Relaxed crystal structures

Fe3Al2Si4 (Cmcm), relaxed in PBE:
{"group": "Cmcm", "cell": {"a": 3.655, "b": 12.216, "c": 10.077}, "sites": [["Fe", "4c", 0, 0.1474, 0.25], ["Fe", "8f", 0, 0.3501, 0.1255], ["Al", "8f", 0, 0.4426, 0.6092], ["Si", "4c", 0, 0.759, 0.25], ["Si", "4c", 0, 0.9543, 0.25], ["Si", "8f", 0, 0.1805, 0.0133]]}

TbIrAl4Si2 (P4/mmm), no spin, relaxed in PBE:
{"group": "P4/mmm", "cell": {"a": 4.206, "c": 8.103}, "sites": [["Tb", "1b", 0, 0, 0.5], ["Ir", "1a", 0, 0, 0], ["Al", "4i", 0, 0.5, 0.169], ["Si", "2h", 0.5, 0.5, 0.358]]}
